Relaxed structures: P63mc GaN(11-20) on F-43m ZnSe(110)

3 cells of GaN(11-20) on 4 of ZnSe(110), with [1-100] along [001]; the film is strained by +2.7% and +2.4% in the plane and −1.3% along its normal. The learned potential PET-MAD placed the film on the substrate, for up to three pairs of terminations. DFT then relaxed up to 6 Å on each side of the interface, with the rest of the substrate held and the rest of the film rigid, and the same atoms of each slab alone.

The interface (72 Ga, 72 N, 40 Se and 40 Zn atoms), relaxed in r2SCAN+rVV10:
224
Lattice="0 5.6447 0 -15.9657 0 0 0 0 50.4" pbc="T T F"
Se -11.977 4.357 6.629
Se -7.986 4.357 6.629
Se -3.995 4.357 6.629
Se -0.003 4.357 6.629
Zn -13.975 3.236 7.261
Zn -9.983 3.236 7.261
Zn -5.992 3.236 7.261
Zn -2 3.236 7.261
Zn -11.973 5.633 8.698
Zn -7.982 5.633 8.698
Zn -3.991 5.633 8.698
Zn 0.001 5.633 8.698
Se -13.971 1.408 8.799
Se -9.979 1.408 8.799
Se -5.988 1.408 8.799
Se -1.996 1.408 8.799
Zn -13.969 2.833 10.797
Zn -9.977 2.833 10.797
Zn -5.986 2.833 10.797
Zn -1.994 2.833 10.797
Se -11.974 4.252 10.754
Se -7.982 4.252 10.754
Se -3.991 4.252 10.754
Se 0 4.252 10.754
Zn -11.974 0 12.767
Zn -7.983 0 12.767
Zn -3.991 0 12.767
Zn 0 0 12.767
Se -13.97 1.411 12.767
Se -9.979 1.411 12.767
Se -5.987 1.411 12.767
Se -1.996 1.411 12.767
Zn -13.97 2.822 14.763
Zn -9.979 2.822 14.763
Zn -5.987 2.822 14.763
Zn -1.996 2.822 14.763
Se -11.974 4.234 14.763
Se -7.983 4.234 14.763
Se -3.991 4.234 14.763
Se 0 4.234 14.763
Zn -11.974 0 16.758
Zn -7.983 0 16.758
Zn -3.991 0 16.758
Zn 0 0 16.758
Se -13.97 1.411 16.758
Se -9.979 1.411 16.758
Se -5.987 1.411 16.758
Se -1.996 1.411 16.758
Zn -13.97 2.822 18.754
Zn -9.979 2.822 18.754
Zn -5.987 2.822 18.754
Zn -1.996 2.822 18.754
Se -11.974 4.234 18.754
Se -7.983 4.234 18.754
Se -3.991 4.234 18.754
Se 0 4.234 18.754
Zn -11.96 0.002 20.743
Zn -0.058 0.047 20.709
Zn -7.919 0.062 20.709
Se -13.961 1.386 20.696
Se -9.97 1.411 20.712
Se -5.929 1.405 20.759
Se -2.043 1.397 20.769
Zn -3.984 5.511 20.863
Zn -13.857 3.05 22.422
Zn -10.011 3.099 22.42
Se -15.95 4.217 22.64
Se -7.973 4.328 22.71
Zn -6.099 2.717 22.831
Se -3.989 3.981 22.846
Zn -1.907 2.655 22.886
Se -11.955 4.466 22.876
Se -14.152 1.871 24.566
Se -9.686 2.002 24.615
Zn -15.437 5.505 24.59
Se -1.837 0.956 24.703
Se -6.165 1.087 24.702
Zn -4.011 5.558 24.717
Zn -8.502 5.555 24.774
Zn -11.913 2.39 25.024
N -15.062 5.036 26.525
N -9.531 5.054 26.502
Ga -8.838 3.243 26.631
Ga -14.273 3.305 26.61
N -4.302 5.022 26.641
N -12.308 3.389 26.666
N -7.004 3.42 26.7
N -1.673 3.385 26.699
Ga -11.4 5.018 26.749
Ga -6.208 5.091 26.707
Ga -1.023 5.115 26.722
Ga -3.491 3.35 26.843
Ga -14.284 0.417 28.008
Ga -8.89 0.422 28.088
Ga -3.612 0.434 28.126
N -12.267 0.471 28.057
N -14.928 2.264 28.104
Ga -11.581 2.312 28.135
N -9.616 2.254 28.127
Ga -0.953 2.343 28.107
Ga -6.284 2.353 28.083
N -6.939 0.512 28.163
N -1.643 0.52 28.202
N -4.307 2.252 28.156
N -14.91 5.113 29.645
Ga -14.258 3.246 29.68
Ga -8.913 3.246 29.689
N -12.267 3.269 29.701
N -6.939 3.28 29.727
Ga -3.601 3.253 29.735
N -1.612 3.283 29.734
Ga -11.595 5.123 29.698
N -9.609 5.105 29.664
Ga -6.275 5.132 29.711
N -4.283 5.104 29.708
Ga -0.947 5.133 29.716
Ga -14.258 0.426 31.234
N -12.264 0.447 31.246
Ga -8.933 0.429 31.247
Ga -3.604 0.429 31.262
N -6.949 0.45 31.273
N -1.613 0.452 31.278
N -14.918 2.286 31.254
Ga -11.588 2.305 31.261
N -9.605 2.286 31.257
Ga -6.274 2.302 31.259
N -4.283 2.278 31.273
Ga -0.944 2.303 31.265
Ga -14.254 3.253 32.825
N -12.262 3.266 32.825
Ga -8.932 3.253 32.825
N -6.94 3.266 32.825
Ga -3.61 3.253 32.825
N -1.618 3.266 32.825
N -14.923 5.111 32.825
Ga -11.592 5.124 32.825
N -9.601 5.111 32.825
Ga -6.27 5.124 32.825
N -4.279 5.111 32.825
Ga -0.948 5.124 32.825
Ga -14.254 0.431 34.396
N -12.262 0.443 34.396
Ga -8.932 0.431 34.396
N -6.94 0.443 34.396
Ga -3.61 0.431 34.396
N -1.618 0.443 34.396
N -14.923 2.289 34.396
Ga -11.592 2.301 34.396
N -9.601 2.289 34.396
Ga -6.27 2.301 34.396
N -4.279 2.289 34.396
Ga -0.948 2.301 34.396
Ga -14.254 3.253 35.967
N -12.262 3.266 35.967
Ga -8.932 3.253 35.967
N -6.94 3.266 35.967
Ga -3.61 3.253 35.967
N -1.618 3.266 35.967
N -14.923 5.111 35.967
Ga -11.592 5.124 35.967
N -9.601 5.111 35.967
Ga -6.27 5.124 35.967
N -4.279 5.111 35.967
Ga -0.948 5.124 35.967
Ga -14.254 0.431 37.538
N -12.262 0.443 37.538
Ga -8.932 0.431 37.538
N -6.94 0.443 37.538
Ga -3.61 0.431 37.538
N -1.618 0.443 37.538
N -14.923 2.289 37.538
Ga -11.592 2.301 37.538
N -9.601 2.289 37.538
Ga -6.27 2.301 37.538
N -4.279 2.289 37.538
Ga -0.948 2.301 37.538
Ga -14.254 3.253 39.109
N -12.262 3.266 39.109
Ga -8.932 3.253 39.109
N -6.94 3.266 39.109
Ga -3.61 3.253 39.109
N -1.618 3.266 39.109
N -14.923 5.111 39.109
Ga -11.592 5.124 39.109
N -9.601 5.111 39.109
Ga -6.27 5.124 39.109
N -4.279 5.111 39.109
Ga -0.948 5.124 39.109
Ga -14.248 0.437 40.651
N -12.257 0.432 40.679
Ga -8.926 0.437 40.651
N -6.936 0.432 40.679
Ga -3.605 0.437 40.651
N -1.614 0.432 40.679
N -14.917 2.3 40.68
Ga -11.587 2.295 40.651
N -9.595 2.3 40.68
Ga -6.266 2.295 40.651
N -4.273 2.3 40.68
Ga -0.944 2.295 40.651
Ga -14.254 3.277 42.295
N -12.27 3.267 42.262
Ga -8.932 3.277 42.295
N -6.948 3.267 42.262
Ga -3.61 3.277 42.295
N -1.626 3.267 42.262
N -14.931 5.11 42.262
Ga -11.593 5.101 42.297
N -9.609 5.11 42.262
Ga -6.271 5.101 42.297
N -4.287 5.11 42.262
Ga -0.95 5.101 42.297
Ga -14.123 0.636 43.563
Ga -8.801 0.636 43.563
Ga -3.479 0.636 43.563
Ga -11.462 2.094 43.565
Ga -6.141 2.094 43.565
Ga -0.819 2.094 43.565
N -12.305 0.454 43.779
N -6.983 0.454 43.779
N -1.661 0.454 43.779
N -14.967 2.276 43.774
N -9.645 2.276 43.774
N -4.323 2.276 43.774

The strained slab of P63mc GaN(11-20) alone (72 Ga and 72 N atoms), relaxed in r2SCAN+rVV10:
144
Lattice="0 5.6447 0 -15.9657 0 0 0 0 30.24" pbc="T T F"
N -12.311 3.283 6.53
N -6.989 3.283 6.53
N -1.667 3.283 6.53
N -14.972 5.097 6.53
N -9.65 5.097 6.53
N -4.328 5.097 6.53
Ga -14.13 3.456 6.733
Ga -8.808 3.456 6.733
Ga -3.487 3.456 6.733
Ga -11.47 4.924 6.733
Ga -6.148 4.923 6.733
Ga -0.826 4.923 6.733
Ga -14.261 0.451 8.007
N -12.277 0.45 8.043
Ga -8.94 0.451 8.007
N -6.955 0.45 8.043
Ga -3.618 0.451 8.007
N -1.633 0.45 8.043
N -14.938 2.285 8.043
Ga -11.601 2.284 8.007
N -9.616 2.285 8.043
Ga -6.279 2.284 8.007
N -4.294 2.285 8.043
Ga -0.957 2.284 8.007
Ga -14.255 3.26 9.646
N -12.263 3.258 9.629
Ga -8.933 3.26 9.646
N -6.941 3.258 9.629
Ga -3.611 3.26 9.647
N -1.62 3.258 9.629
N -14.924 5.122 9.629
Ga -11.594 5.12 9.646
N -9.602 5.121 9.629
Ga -6.272 5.12 9.647
N -4.28 5.122 9.629
Ga -0.95 5.12 9.646
Ga -14.258 0.431 11.19
N -12.268 0.448 11.196
Ga -8.936 0.431 11.19
N -6.947 0.448 11.196
Ga -3.614 0.431 11.19
N -1.625 0.448 11.196
N -14.93 2.287 11.196
Ga -11.597 2.304 11.19
N -9.608 2.287 11.196
Ga -6.275 2.304 11.19
N -4.286 2.287 11.196
Ga -0.953 2.304 11.19
Ga -14.257 3.255 12.76
N -12.266 3.267 12.76
Ga -8.935 3.255 12.76
N -6.944 3.267 12.76
Ga -3.614 3.255 12.76
N -1.622 3.267 12.76
N -14.927 5.113 12.76
Ga -11.595 5.125 12.76
N -9.605 5.113 12.76
Ga -6.274 5.125 12.76
N -4.283 5.113 12.76
Ga -0.952 5.125 12.76
Ga -14.257 0.432 14.331
N -12.266 0.445 14.331
Ga -8.935 0.432 14.331
N -6.944 0.445 14.331
Ga -3.614 0.432 14.331
N -1.622 0.445 14.331
N -14.927 2.291 14.331
Ga -11.595 2.303 14.331
N -9.605 2.291 14.331
Ga -6.274 2.303 14.331
N -4.283 2.291 14.331
Ga -0.952 2.303 14.331
Ga -14.257 3.255 15.902
N -12.266 3.267 15.902
Ga -8.935 3.255 15.902
N -6.944 3.267 15.902
Ga -3.614 3.255 15.902
N -1.622 3.267 15.902
N -14.927 5.113 15.902
Ga -11.595 5.125 15.902
N -9.605 5.113 15.902
Ga -6.274 5.125 15.902
N -4.283 5.113 15.902
Ga -0.952 5.125 15.902
Ga -14.257 0.432 17.473
N -12.266 0.445 17.473
Ga -8.935 0.432 17.473
N -6.944 0.445 17.473
Ga -3.614 0.432 17.473
N -1.622 0.445 17.473
N -14.927 2.291 17.473
Ga -11.595 2.303 17.473
N -9.605 2.291 17.473
Ga -6.274 2.303 17.473
N -4.283 2.291 17.473
Ga -0.952 2.303 17.473
Ga -14.257 3.255 19.044
N -12.266 3.267 19.044
Ga -8.935 3.255 19.044
N -6.944 3.267 19.044
Ga -3.614 3.255 19.044
N -1.622 3.267 19.044
N -14.927 5.113 19.044
Ga -11.595 5.125 19.044
N -9.605 5.113 19.044
Ga -6.274 5.125 19.044
N -4.283 5.113 19.044
Ga -0.952 5.125 19.044
Ga -14.252 0.439 20.587
N -12.261 0.434 20.614
Ga -8.93 0.439 20.587
N -6.939 0.434 20.614
Ga -3.608 0.439 20.587
N -1.617 0.434 20.614
N -14.921 2.302 20.615
Ga -11.591 2.297 20.587
N -9.599 2.302 20.615
Ga -6.269 2.297 20.587
N -4.277 2.302 20.615
Ga -0.947 2.297 20.587
Ga -14.258 3.279 22.23
N -12.273 3.269 22.198
Ga -8.936 3.279 22.23
N -6.951 3.269 22.198
Ga -3.614 3.279 22.23
N -1.629 3.269 22.198
N -14.934 5.111 22.197
Ga -11.597 5.103 22.232
N -9.613 5.111 22.197
Ga -6.275 5.103 22.232
N -4.291 5.111 22.197
Ga -0.953 5.103 22.232
Ga -14.127 0.638 23.498
Ga -8.805 0.638 23.498
Ga -3.483 0.638 23.498
Ga -11.466 2.096 23.5
Ga -6.144 2.096 23.5
Ga -0.823 2.096 23.5
N -12.309 0.456 23.714
N -6.987 0.456 23.714
N -1.665 0.456 23.714
N -14.97 2.277 23.71
N -9.649 2.277 23.71
N -4.327 2.277 23.71
